Relaxed point defects in InGaAl2O6 (C2/c)

Each is one defect in a periodic cell, named by the atoms that it adds and removes. Nearby atoms may have rearranged, and its site needn't be the most stable one. Unless it was free, the lattice is the bulk crystal's, which may come from another functional.

One Ga vacancy (Al16Ga7In8O48, charge -3), loosely relaxed in r2SCAN:
79
Lattice="-6.8473 -5.0681 5.2006 6.8473 -5.0681 -5.2006 3.8998 0 10.3929" pbc="T T T"
O 4.969 -5.695 -3.227
O 6.482 -4.192 -1.713
In 5.475 -6.245 -1.276
O 3.623 -4.314 -0.872
O 3.709 -7.56 -0.564
O 1.003 -4.45 -0.157
O 7.682 -5.529 0.156
O 0.818 -7.59 0.465
O 0.666 -0.621 0.628
O 5.186 -5.856 0.871
Al 0.723 -5.831 0.94
Ga 3.729 -7.04 1.181
In -0.611 -9.181 1.3
In 3.806 -3.983 1.281
Al -1.949 -5.833 1.657
O 2.459 -5.756 1.666
Al 6.857 -5.848 1.693
O 2.417 -2.48 1.989
O -2.053 -7.593 2.124
O 8.672 -5.513 2.413
O -0.16 -5.695 2.454
O -2.225 -4.459 2.763
O 6.406 -4.519 2.761
O 3.878 -7.72 2.876
O 3.838 -4.132 3.413
O 0.055 -2.616 3.477
Al -0.423 -4.35 3.583
Al 8.194 -4.255 3.557
Ga 2.114 -2.995 3.742
Ga -1.872 -8.181 3.852
In 2.884 -6.082 4.018
Al 1.328 -9.323 4.237
Al -3.15 -4.244 4.25
O 1.299 -4.605 4.321
Al 5.504 -4.334 4.272
O 1.413 -7.623 4.756
O 5.648 -2.655 4.918
O 7.338 -4.741 5.032
O 4.857 -5.754 5.11
O -1.344 -4.456 5.083
O -3.456 -5.479 5.508
O 2.527 -2.487 5.509
O -1.71 -7.542 5.57
Al 2.667 -0.791 6.096
Al -1.716 -5.826 6.154
Al 7.375 -5.903 6.336
O 2.648 -5.802 6.266
Ga 1.346 -7.09 6.505
In 1.323 -4.056 6.49
Ga 5.798 -1.975 6.612
Al -4.687 -5.896 6.661
O 0.025 -5.816 6.735
Al 4.392 -5.824 6.836
O 4.375 -7.544 7.412
O 6.134 -5.487 7.48
O 0.142 -2.478 7.485
O -2.188 -5.751 7.876
O 4.034 -4.46 7.918
O -4.663 -4.726 7.958
O 1.275 -7.618 8.255
O 5.826 -2.496 8.357
O 1.377 -4.597 8.665
Al -2.831 -4.333 8.719
Al 5.824 -4.252 8.742
In -0.209 -6.08 8.977
Ga 4.536 -8.18 9.131
In 4.071 -1.183 9.074
Ga 0.567 -2.987 9.249
Al 3.097 -4.343 9.407
O 3.042 -9.275 9.502
O 2.623 -2.607 9.506
O -1.166 -4.135 9.578
O -3.732 -4.533 10.229
O 2.833 -5.685 10.537
O 0.264 -2.487 11.005
O 0.214 -5.754 11.324
In -1.135 -3.982 11.706
O -2.512 -5.864 12.125
O -0.949 -4.307 13.861

One In vacancy (Al16Ga8In7O48, charge -3), loosely relaxed in r2SCAN:
79
Lattice="-6.8473 -5.0681 5.2006 6.8473 -5.0681 -5.2006 3.8998 0 10.3929" pbc="T T T"
O 4.874 -6.075 -3.284
O 6.256 -4.256 -1.629
In 5.236 -6.119 -1.218
O 3.597 -4.393 -0.875
O 3.781 -7.576 -0.618
O 0.996 -4.414 -0.081
O 7.728 -5.524 0.158
O 1.332 -7.365 0.35
O 0.782 -0.937 0.722
O 5.107 -5.891 0.915
Al 0.759 -5.811 0.981
Ga 3.413 -7.079 1.105
In 3.975 -4.007 1.315
Ga -0.565 -2.023 1.32
Al -1.984 -5.794 1.613
Al 6.835 -5.821 1.666
O 2.466 -5.616 1.817
O 2.497 -2.527 2.058
O -2.558 -7.362 2.215
O 8.675 -5.587 2.434
O -0.196 -5.78 2.468
O 6.378 -4.45 2.664
O -2.194 -4.404 2.693
O 3.74 -7.763 2.81
O -0.19 -2.608 3.054
Al -0.414 -4.356 3.515
O 3.966 -4.13 3.488
Al 8.403 -4.274 3.584
Ga -1.999 -8.153 3.743
Ga 2.468 -3.04 3.807
In 2.902 -6.1 4.002
Al 1.058 -9.297 4.186
Al -3.131 -4.235 4.178
O 1.299 -4.443 4.279
Al 5.639 -4.357 4.279
O 1.363 -7.641 4.764
O 7.387 -4.838 4.919
O -1.279 -4.488 5.03
O 5.811 -2.698 4.999
O 4.89 -5.768 5.119
O -1.779 -7.49 5.491
O -3.467 -5.347 5.532
O 2.582 -2.468 5.555
Al -1.723 -5.804 6.136
Al 2.721 -0.764 6.126
O 2.632 -5.782 6.219
Al 7.285 -5.951 6.251
Ga 1.347 -7.103 6.516
In 1.312 -4.031 6.482
Al -4.547 -5.909 6.774
O 0.011 -5.819 6.825
Al 4.387 -5.797 6.849
O 6.142 -5.363 7.416
O 0.071 -2.471 7.405
O 4.422 -7.486 7.478
O -2.334 -5.788 7.818
O 4.003 -4.486 7.988
O -4.714 -4.801 8.121
O 1.355 -7.635 8.266
O 5.781 -2.513 8.441
Al -2.951 -4.361 8.717
O 1.418 -4.404 8.694
Al 5.79 -4.257 8.793
In -0.175 -6.118 9.017
In 4.319 -1.045 9.042
Ga 4.627 -8.159 9.225
Ga 0.212 -3.04 9.156
O 3.232 -9.344 9.399
O -1.236 -4.198 9.415
Al 3.109 -4.337 9.487
O 2.918 -2.601 9.988
O -3.549 -4.444 10.397
O 2.87 -5.764 10.522
O 0.105 -2.523 10.9
O 0.207 -5.595 11.184
In -1.396 -4.029 11.616
Ga -0.716 -7.077 11.911
O -2.414 -5.955 12.105
O -0.929 -4.36 13.835

One interstitial O atom (Al16Ga8In8O49, charge -2), loosely relaxed in r2SCAN:
81
Lattice="-6.8473 -5.0681 5.2006 6.8473 -5.0681 -5.2006 3.8998 0 10.3929" pbc="T T T"
O 4.724 -6.19 -3.277
O 6.26 -4.321 -1.741
In 5.007 -6.145 -1.207
O 3.636 -4.396 -0.896
O 3.797 -7.715 -0.283
O 1.202 -4.482 -0.015
O 0.6 -7.582 0.311
Al 0.777 -5.919 0.925
O 5.225 -5.708 0.887
O 0.527 -0.579 1.128
In -0.885 -9.085 1.175
In 3.403 -3.954 1.269
Ga 4.026 -7.049 1.418
Ga -0.598 -2.029 1.419
Al 6.994 -5.635 1.529
O 2.471 -5.968 1.68
Al -1.941 -5.772 1.653
O -2.009 -7.482 2.223
O 2.253 -2.339 2.231
O -0.126 -5.605 2.387
O -2.25 -4.381 2.698
O 2.114 -9.478 2.888
O 4.178 -7.591 3.152
O 6.617 -4.912 3.181
O -0.319 -2.602 3.171
O 3.854 -4.357 3.302
Al -0.547 -4.375 3.567
Al 8.377 -4.435 3.596
Ga -1.91 -8.148 3.931
In 2.581 -5.942 3.893
Ga 1.677 -2.489 4.003
Al 5.371 -4.208 4.149
Al -3.234 -4.292 4.197
Al 1.069 -9.257 4.339
O 1.098 -4.276 4.396
O 1.324 -7.419 4.485
O 5.78 -2.568 4.697
O 1.063 -0.947 4.94
O -1.53 -4.824 4.958
O -4.103 -5.587 5.11
O 7.975 -4.51 5.381
O 5.313 -5.253 5.525
O 2.842 -2.615 5.579
O -2.011 -7.548 5.658
O 0.479 -9.014 6.052
O 2.67 -5.828 6.132
Al 2.881 -0.897 6.128
Al -1.543 -5.961 6.247
Al 7.044 -5.846 6.189
Ga 1.32 -7.366 6.426
In 1.511 -4.045 6.532
Ga 5.845 -2.078 6.472
Al 4.353 -5.818 6.889
Al -4.518 -5.679 6.855
O 0.071 -5.952 6.951
O 0.002 -2.498 7.106
O 4.237 -7.577 7.213
O -2.712 -5.467 7.407
O 1.869 -0.6 7.509
O 6.128 -5.783 7.739
O 4.028 -4.519 8.052
O 5.963 -2.669 8.206
O 1.565 -7.724 8.321
Al -2.967 -4.282 8.724
O 1.444 -4.173 8.68
Al 5.833 -4.372 8.763
Ga 4.48 -8.12 8.946
Ga -0.113 -2.967 8.868
In 0.394 -6.128 9.141
In 4.804 -1.023 9.209
O 3.342 -9.553 9.322
O -1.173 -4.477 9.331
Al 3.095 -4.187 9.482
O 3.299 -2.522 10.05
O -3.559 -4.528 10.375
O 2.755 -5.579 10.482
O -0.019 -2.403 10.613
O 0.26 -5.784 11.295
In -1.312 -4.027 11.487
O -2.336 -5.931 12.173
O -0.896 -4.086 13.623

One interstitial O atom (Al16Ga8In8O49, charge -1, atomic moments summing to 0.9 μB), loosely relaxed in r2SCAN:
81
Lattice="-6.8473 -5.0681 5.2006 6.8473 -5.0681 -5.2006 3.8998 0 10.3929" pbc="T T T"
O 4.768 -6.104 -3.287
O 6.299 -4.342 -1.661
In 5.002 -6.14 -1.211
O 3.611 -4.339 -0.847
O 3.77 -7.715 -0.313
O 1.098 -4.493 -0.078
O 0.579 -7.607 0.315
Al 0.715 -5.924 0.904
O 5.214 -5.748 0.89
O 0.545 -0.591 1.092
In -0.88 -9.101 1.202
In 3.44 -3.932 1.302
Ga 3.929 -7.044 1.384
Ga -0.594 -2.028 1.397
O 2.424 -5.921 1.64
Al 6.924 -5.743 1.556
Al -1.956 -5.807 1.681
O 8.678 -5.449 2.158
O 2.253 -2.353 2.229
O -1.997 -7.509 2.265
O -0.126 -5.622 2.412
O -2.271 -4.407 2.712
O 2.107 -9.433 2.775
O 4.11 -7.559 3.116
O -0.335 -2.619 3.146
O 6.614 -4.936 3.188
O 3.839 -4.386 3.315
Al -0.558 -4.382 3.575
Al 8.349 -4.372 3.61
In 2.516 -5.963 3.849
Ga -1.865 -8.152 3.972
Ga 1.658 -2.522 3.992
Al 5.358 -4.224 4.149
Al -3.231 -4.324 4.221
Al 1.181 -9.305 4.308
O 1.089 -4.288 4.423
O 1.269 -7.45 4.544
O 5.761 -2.565 4.66
O 1.035 -0.986 4.929
O -1.528 -4.811 4.984
O -4.048 -5.676 5.099
O 7.958 -4.445 5.382
O 5.345 -5.255 5.532
O 2.849 -2.602 5.573
O -1.862 -7.596 5.724
Al 2.872 -0.865 6.031
O 0.563 -9.068 6.129
O 2.712 -5.845 6.086
Al 7.064 -5.8 6.196
Al -1.506 -5.956 6.268
Ga 5.779 -2.071 6.433
Ga 1.404 -7.283 6.451
In 1.593 -4.048 6.563
Al -4.5 -5.7 6.831
Al 4.384 -5.832 6.882
O 0.114 -5.917 6.968
O 4.27 -7.593 7.21
O 0.099 -2.492 7.187
O -2.691 -5.492 7.427
O 6.154 -5.764 7.753
O 3.989 -4.526 8.005
O 5.896 -2.655 8.166
O 1.579 -7.689 8.314
Al -2.968 -4.248 8.678
O 1.459 -4.211 8.722
Al 5.826 -4.349 8.754
Ga -0.042 -2.992 8.937
Ga 4.443 -8.145 8.954
In 0.383 -6.12 9.16
In 4.807 -1.03 9.203
O 3.304 -9.586 9.305
O -1.21 -4.42 9.385
Al 3.152 -4.221 9.513
O 3.262 -2.515 10.025
O -3.741 -4.495 10.248
O 2.746 -5.614 10.512
O 0.049 -2.387 10.663
O 0.248 -5.802 11.307
In -1.19 -4.007 11.551
O -2.37 -5.865 12.09
O -0.923 -4.135 13.683

One interstitial Ga atom (Al16Ga9In8O48, charge +3), loosely relaxed in r2SCAN:
81
Lattice="-6.8473 -5.0681 5.2006 6.8473 -5.0681 -5.2006 3.8998 0 10.3929" pbc="T T T"
O 4.923 -5.681 -3.55
O 6.316 -4.333 -1.667
In 4.922 -6.132 -1.353
O 3.661 -4.286 -0.852
O 3.579 -7.627 -0.477
O 1.091 -4.474 -0.189
O 0.808 -7.558 0.479
O 5.121 -5.878 0.831
Al 0.704 -5.798 0.919
O 0.749 -0.732 0.921
Ga -0.664 -1.981 1.246
In -0.537 -9.05 1.322
Ga 3.739 -7.097 1.277
In 3.723 -4.056 1.311
Al 6.82 -5.919 1.587
Al -1.948 -5.847 1.621
O 2.413 -5.786 1.683
O -1.922 -7.561 2.157
O 2.483 -2.496 2.223
O 6.339 -4.272 2.397
O 8.552 -5.709 2.495
O -0.147 -5.559 2.468
O -2.508 -4.474 2.606
O -0.548 -2.54 2.99
O 3.815 -7.586 3.055
O 3.92 -4.366 3.47
Al 8.545 -4.322 3.536
Al -0.382 -4.217 3.566
In 2.464 -6.071 3.839
Ga -1.874 -8.113 3.879
Ga 2.672 -3.039 3.964
Al 5.658 -4.246 4.13
Al 1.108 -9.429 4.259
Al -3.147 -4.302 4.259
O 1.269 -4.305 4.38
O 5.542 -2.52 4.662
O 7.44 -4.414 4.849
O 1.155 -7.786 5.022
O -1.381 -4.502 4.97
O 5.417 -5.62 5.238
O 3.093 -9.393 5.288
O 0.971 -0.652 5.336
O -3.504 -5.601 5.446
O -1.637 -7.538 5.668
O 2.794 -2.567 5.716
O 2.895 -5.971 5.94
Al 7.155 -5.738 6.036
Al -1.778 -5.722 6.18
Al 2.696 -0.844 6.231
Ga 2.806 -7.821 6.316
Ga 5.677 -2.019 6.446
Ga 0.074 -7.79 6.591
In 1.486 -4.186 6.564
Al 4.561 -5.747 6.773
Al -4.438 -5.853 6.923
O -0.059 -5.922 6.944
O 4.468 -7.557 7.317
O -0.05 -2.569 7.323
O 6.271 -5.561 7.583
O 1.645 -7.904 7.76
O -2.484 -5.563 7.792
O 4.017 -4.478 7.862
O -4.708 -4.56 8.091
O 5.955 -2.546 8.188
O 1.436 -4.355 8.695
Al 5.879 -4.25 8.714
Al -2.93 -4.208 8.838
Ga 4.627 -8.104 9.131
In -0.146 -5.931 9.06
Ga 0.169 -2.961 9.086
In 4.602 -1.087 9.108
Al 3.191 -4.294 9.424
O 3.282 -9.37 9.505
O -1.236 -4.14 9.648
O 3.175 -2.54 9.9
O 2.856 -5.648 10.519
O 0.453 -2.429 10.822
O 0.249 -5.898 11.185
In -0.641 -4.008 11.828
O -2.458 -5.818 12.158
O -0.969 -4.351 13.936

One interstitial Ga atom (Al16Ga9In8O48, charge +1), loosely relaxed in r2SCAN:
81
Lattice="-6.8473 -5.0681 5.2006 6.8473 -5.0681 -5.2006 3.8998 0 10.3929" pbc="T T T"
O 4.876 -5.843 -3.492
O 6.375 -4.326 -1.782
In 5.017 -6.145 -1.304
O 3.738 -4.414 -1.106
O 3.746 -7.689 -0.357
O 1.519 -4.474 0.035
O 7.744 -5.579 0.123
O 0.627 -7.525 0.414
Al 0.788 -5.813 0.945
O 5.09 -5.709 0.861
O 0.732 -0.67 0.956
In 3.476 -4.067 1.127
In -0.712 -9.098 1.23
Ga -0.561 -1.984 1.306
Ga 3.901 -7.086 1.367
Al -1.835 -5.919 1.604
Al 6.79 -5.775 1.624
O 2.43 -5.989 1.819
O -1.963 -7.596 2.136
O 2.301 -2.526 2.174
O -0.164 -5.658 2.45
O 8.565 -5.672 2.462
O -2.372 -4.532 2.717
O 6.472 -4.525 2.819
O -0.527 -2.607 3.033
O 4.037 -7.661 3.107
O 3.873 -4.341 3.429
Al -0.441 -4.322 3.548
Al 8.236 -4.312 3.578
Ga -1.831 -8.16 3.864
In 2.641 -6.137 3.943
Ga 2.577 -3.082 3.885
Al 1.13 -9.318 4.204
O 1.215 -4.354 4.278
Al 5.527 -4.235 4.259
Al -3.175 -4.351 4.38
O 1.301 -7.657 4.815
O 5.452 -2.501 4.765
O -1.393 -4.658 4.987
O 7.409 -4.314 5.151
O -3.573 -5.772 5.336
O 5.241 -5.607 5.352
O -1.767 -7.709 5.624
O 2.641 -2.565 5.634
Al -1.737 -5.995 6.113
Al 7.072 -5.755 6.087
O 2.67 -5.726 6.104
Al 2.58 -0.886 6.172
In 1.192 -4.034 6.409
Ga 5.779 -1.94 6.485
Ga 1.41 -7.072 6.554
O -0.032 -5.873 6.839
Al -4.415 -5.878 6.886
Al 4.368 -5.843 6.882
O -0.166 -2.495 7.156
O 3.969 -7.551 7.42
O -2.612 -5.755 7.623
O 6.162 -5.82 7.634
O -4.674 -4.527 8.027
O 4.118 -4.554 8.072
O 5.921 -2.592 8.188
O 1.396 -7.631 8.287
O 1.387 -4.254 8.568
Al -2.924 -4.361 8.659
Al 5.884 -4.358 8.712
Ga -0.05 -3.012 8.911
In -0.012 -6.155 9.018
Ga 4.452 -8.151 9.102
In 4.669 -1.051 9.161
O -1.218 -4.394 9.328
Al 2.989 -4.177 9.332
O 3.133 -9.464 9.48
O 3.339 -2.568 9.967
O -3.674 -4.534 10.336
O 0.553 -2.242 10.446
O 2.935 -5.408 10.547
O 0.388 -5.899 11.172
Ga -2.316 -3.977 11.466
In 0.038 -3.761 11.896
O -2.539 -5.843 12.179
O -0.988 -4.291 14.067

One interstitial Ga atom (Al16Ga9In8O48, charge +2, atomic moments summing to 0.9 μB), loosely relaxed in r2SCAN:
81
Lattice="-6.8473 -5.0681 5.2006 6.8473 -5.0681 -5.2006 3.8998 0 10.3929" pbc="T T T"
O 4.875 -5.857 -3.495
O 6.366 -4.326 -1.792
In 5.043 -6.131 -1.295
O 3.728 -4.414 -1.095
O 3.762 -7.68 -0.357
O 7.705 -5.62 0.112
O 1.495 -4.46 0.054
O 0.627 -7.529 0.356
Al 0.789 -5.828 0.94
O 5.087 -5.704 0.877
O 0.724 -0.675 0.922
In 3.473 -4.058 1.13
In -0.721 -9.1 1.201
Ga -0.556 -1.996 1.305
Ga 3.903 -7.081 1.371
Al -1.822 -5.931 1.632
Al 6.776 -5.778 1.633
O 2.427 -6.002 1.815
O -1.988 -7.615 2.119
O 2.312 -2.495 2.185
O -0.147 -5.692 2.46
O 8.565 -5.699 2.458
O -2.321 -4.544 2.753
O 6.507 -4.473 2.79
O -0.517 -2.613 3.031
O 4.055 -7.646 3.121
O 3.876 -4.329 3.417
Al -0.431 -4.335 3.547
Al 8.273 -4.31 3.549
Ga -1.838 -8.162 3.859
In 2.61 -6.132 3.934
Ga 2.572 -3.081 3.887
Al 1.119 -9.333 4.21
Al 5.541 -4.212 4.222
O 1.222 -4.361 4.286
Al -3.125 -4.337 4.403
O 5.512 -2.482 4.75
O 1.277 -7.661 4.809
O -1.356 -4.651 5.019
O 7.473 -4.327 5.131
O -3.584 -5.737 5.337
O 5.26 -5.553 5.341
O -1.78 -7.689 5.616
O 2.65 -2.589 5.651
Al -1.726 -5.988 6.132
O 2.67 -5.75 6.108
Al 7.076 -5.73 6.101
Al 2.545 -0.907 6.153
In 1.181 -4.041 6.42
Ga 1.391 -7.085 6.54
Ga 5.788 -1.953 6.486
Al -4.431 -5.857 6.878
O -0.031 -5.883 6.897
Al 4.376 -5.836 6.852
O -0.188 -2.508 7.198
O 4.129 -7.631 7.272
O 6.153 -5.807 7.635
O -2.591 -5.694 7.634
O -4.708 -4.497 7.997
O 4.085 -4.599 8.092
O 5.873 -2.597 8.189
O 1.503 -7.618 8.282
O 1.322 -4.268 8.619
Al 5.867 -4.366 8.732
Al -2.987 -4.334 8.654
Ga 4.48 -8.146 9.044
Ga -0.11 -3.007 8.95
In 0.062 -6.152 9.058
In 4.64 -1.062 9.143
Al 2.963 -4.191 9.349
O 3.189 -9.476 9.42
O -1.314 -4.341 9.54
O 3.284 -2.567 9.959
O -3.756 -4.551 10.313
O 0.439 -2.296 10.545
O 2.912 -5.421 10.563
O 0.366 -5.842 11.226
Ga -2.312 -4.057 11.34
In 0.077 -3.757 11.994
O -2.516 -5.811 12.122
O -0.921 -4.255 13.95

One interstitial Al atom (Al17Ga8In8O48, charge +3), loosely relaxed in r2SCAN:
81
Lattice="-6.8473 -5.0681 5.2006 6.8473 -5.0681 -5.2006 3.8998 0 10.3929" pbc="T T T"
O 4.911 -5.735 -3.551
O 6.267 -4.306 -1.7
In 4.911 -6.148 -1.362
O 3.644 -4.31 -0.867
O 3.592 -7.622 -0.444
O 1.098 -4.498 -0.181
O 7.851 -5.639 0.138
O 0.772 -7.568 0.438
O 5.158 -5.848 0.82
Al 0.727 -5.83 0.922
O 0.758 -0.676 0.943
In -0.604 -9.053 1.274
Ga 3.819 -7.089 1.303
In 3.671 -4.041 1.284
Ga -0.594 -1.98 1.293
Al 6.852 -5.908 1.582
Al -1.931 -5.836 1.654
O 2.45 -5.806 1.665
O -1.974 -7.568 2.122
O 2.405 -2.496 2.172
O 6.389 -4.283 2.434
O -0.067 -5.652 2.498
O -2.272 -4.514 2.761
O -0.497 -2.535 3.036
O 3.849 -7.575 3.08
O 3.923 -4.3 3.448
Al 8.542 -4.349 3.509
Al -0.485 -4.273 3.552
In 2.461 -6.048 3.817
Ga -1.932 -8.103 3.857
Ga 2.601 -3.02 3.919
Al 5.663 -4.228 4.137
Al 1.019 -9.383 4.23
Al -3.139 -4.283 4.277
O 1.241 -4.318 4.358
O 5.674 -2.506 4.689
O 7.474 -4.471 4.855
O 1.186 -7.81 5.092
O -1.345 -4.464 5.092
O 5.388 -5.582 5.245
O 3.224 -9.291 5.387
O -3.532 -5.615 5.4
O -1.646 -7.548 5.655
O 2.773 -2.526 5.66
O 2.857 -6.001 5.938
Al 7.136 -5.788 6.036
Al -1.797 -5.738 6.204
Al 2.723 -0.806 6.208
Al 2.733 -7.775 6.297
In 1.414 -4.158 6.509
Ga 5.745 -2.022 6.474
Ga 0.047 -7.803 6.623
Al 4.522 -5.747 6.766
Al -4.41 -5.812 6.944
O -0.103 -5.959 7.022
O 4.353 -7.559 7.284
O -0.056 -2.564 7.302
O 6.249 -5.621 7.588
O 1.679 -7.918 7.734
O -2.625 -5.585 7.748
O 1.728 -0.676 7.681
O 4.045 -4.47 7.875
O -4.727 -4.515 8.137
O 5.981 -2.56 8.215
O 1.477 -4.331 8.656
Al 5.863 -4.287 8.702
Al -2.951 -4.216 8.846
Ga 4.631 -8.106 9.093
In 0.077 -5.975 9.131
Ga 0.159 -2.983 9.06
In 4.657 -1.077 9.137
Al 3.212 -4.27 9.436
O 3.301 -9.397 9.462
O -1.209 -4.241 9.529
O 3.216 -2.529 9.941
O 2.832 -5.619 10.533
O 0.341 -2.481 10.813
O 0.256 -5.799 11.28
In -0.953 -4.018 11.7
O -2.427 -5.842 12.157
O -0.919 -4.3 13.844

One interstitial In atom (Al16Ga8In9O48, charge +3), loosely relaxed in r2SCAN:
81
Lattice="-6.8473 -5.0681 5.2006 6.8473 -5.0681 -5.2006 3.8998 0 10.3929" pbc="T T T"
O 5.071 -5.848 -3.407
In 5.304 -6.098 -1.137
O 3.764 -4.55 -1.075
O 3.844 -7.573 -0.383
O 7.209 -5.387 0.027
O 1.46 -4.553 0.045
O 0.645 -7.543 0.278
O 0.807 -0.66 0.845
Al 0.723 -5.891 0.986
O 5.025 -5.691 1.094
In 3.269 -4.13 1.12
In -0.492 -9.049 1.296
Ga 3.821 -7.125 1.397
Ga -0.368 -2.05 1.388
Al -1.918 -5.756 1.65
Al 6.837 -5.921 1.683
O -2.222 -7.59 1.811
O 2.375 -6.036 1.886
O 2.223 -2.421 2.023
O 8.622 -5.657 2.287
O -0.23 -5.805 2.481
O 2.113 -9.467 2.687
O 6.602 -4.38 2.677
O -2.235 -4.547 2.948
O 4.034 -7.694 3.137
O -0.362 -2.623 3.127
O 4.026 -4.004 3.202
O -0.459 -8.975 3.424
Ga -2.195 -8.09 3.566
Al -0.414 -4.405 3.58
Al 8.354 -4.432 3.58
Ga 2.553 -2.98 3.753
In 2.891 -6.01 4.013
O 1.403 -4.435 4.067
Al -3.403 -4.068 4.136
Al 1.308 -9.337 4.21
Al 5.581 -4.282 4.207
O 7.305 -4.878 4.912
O 5.777 -2.658 4.944
O 4.775 -5.609 5.056
O 1.389 -7.805 5.182
O -2.09 -7.431 5.328
O -0.811 -4.529 5.332
O -3.448 -5.296 5.358
O 2.451 -2.487 5.521
In -0.473 -8.386 6.104
Al -1.764 -5.774 6.12
Al 7.361 -6.002 6.231
Al 2.927 -0.956 6.218
O 2.578 -5.541 6.255
In 1.063 -4.035 6.28
Ga 1.968 -7.141 6.841
Al -4.368 -5.752 6.808
Al 4.389 -5.677 6.784
O -0.13 -6.458 7.027
O 4.056 -7.495 7.188
O -0.131 -2.527 7.348
O 6.132 -5.609 7.408
O -2.633 -5.725 7.647
O 4.131 -4.475 8.099
O 6.141 -2.596 8.415
O 1.714 -7.684 8.573
O 1.326 -4.359 8.569
Al -2.947 -4.372 8.732
Al 5.879 -4.412 8.745
Ga 4.18 -8.076 8.967
In 0.081 -6.198 9.132
Ga -0.022 -3.105 9.068
In 4.599 -1.103 9.132
Al 2.947 -4.195 9.355
O 3.171 -9.586 9.484
O -1.282 -4.435 9.509
O 3.241 -2.571 10.021
O -3.862 -4.786 10.198
O 2.904 -5.422 10.568
O 0.158 -2.56 10.817
O 0.283 -5.638 11.303
In -1.201 -4.041 11.634
Ga -0.702 -7.147 11.842
O -2.308 -6.006 12.179
O -1.118 -4.108 13.762

One interstitial In atom (Al16Ga8In9O48, charge +1), loosely relaxed in r2SCAN:
81
Lattice="-6.8473 -5.0681 5.2006 6.8473 -5.0681 -5.2006 3.8998 0 10.3929" pbc="T T T"
O 4.91 -5.81 -3.512
O 6.392 -4.308 -1.744
In 5.045 -6.12 -1.313
O 3.682 -4.358 -1.085
O 3.608 -7.543 -0.429
O 1.147 -4.57 -0.146
O 7.767 -5.629 0.115
O 0.721 -7.633 0.388
O 5.264 -5.813 0.849
Al 0.649 -5.965 0.946
O 0.761 -0.731 0.858
In 2.649 -3.81 1.024
In -0.597 -9.117 1.279
Ga 3.839 -6.974 1.306
Ga -0.591 -2.004 1.308
Al 6.95 -5.941 1.635
In 5.096 -3.616 1.572
Al -1.964 -5.833 1.664
O 2.353 -5.869 1.755
O -2.017 -7.616 1.981
O -0.187 -5.663 2.449
O 8.658 -5.647 2.437
O 2.093 -2.273 2.442
O 2.147 -9.417 2.706
O 6.503 -4.524 2.752
O -2.308 -4.593 2.87
O 4.029 -7.581 3.029
O -0.559 -2.604 3.017
Al -0.518 -4.318 3.576
Al 8.356 -4.326 3.564
Ga -1.882 -8.119 3.733
O 3.944 -4.327 3.662
In 2.642 -6.133 3.938
Ga 2.598 -3.07 4.002
Al 1.271 -9.347 4.232
O 1.236 -4.378 4.266
Al -3.26 -4.194 4.267
Al 5.647 -4.376 4.389
O 1.361 -7.665 4.827
O 5.681 -2.616 4.802
O 7.42 -4.626 5.025
O -1.353 -7.229 5.211
O -1.248 -4.267 5.194
O 5.284 -5.808 5.331
O -3.507 -5.548 5.369
O 2.673 -2.556 5.747
Al 7.113 -5.964 6.147
Al -1.693 -5.702 6.082
O 2.689 -5.744 6.126
Al 2.722 -0.804 6.129
In 1.196 -4.048 6.432
Ga 1.441 -7.067 6.542
Ga 5.798 -2.012 6.524
Al 4.388 -5.905 6.845
Al -4.398 -5.745 6.897
O -0.009 -5.886 6.963
O 4.247 -7.642 7.302
O -0.025 -2.538 7.393
O 6.183 -5.795 7.631
O -2.576 -5.678 7.632
O 4.104 -4.555 7.966
O 1.485 -7.663 8.279
O 5.902 -2.594 8.257
Al 5.863 -4.375 8.611
O 1.471 -4.344 8.646
Al -2.897 -4.27 8.698
Ga 4.462 -8.148 9.044
In 0.156 -6.125 9.131
Ga 0.141 -3.086 9.117
In 4.535 -1.062 9.086
Al 3.123 -4.294 9.401
O 3.172 -9.453 9.495
O -1.202 -4.352 9.473
O 3.227 -2.596 9.965
O -3.717 -4.572 10.221
O 2.824 -5.619 10.523
O 0.324 -2.62 10.873
O 0.235 -5.765 11.294
In -1.196 -4.034 11.643
O -2.436 -5.85 12.125
O -1.012 -4.301 13.846
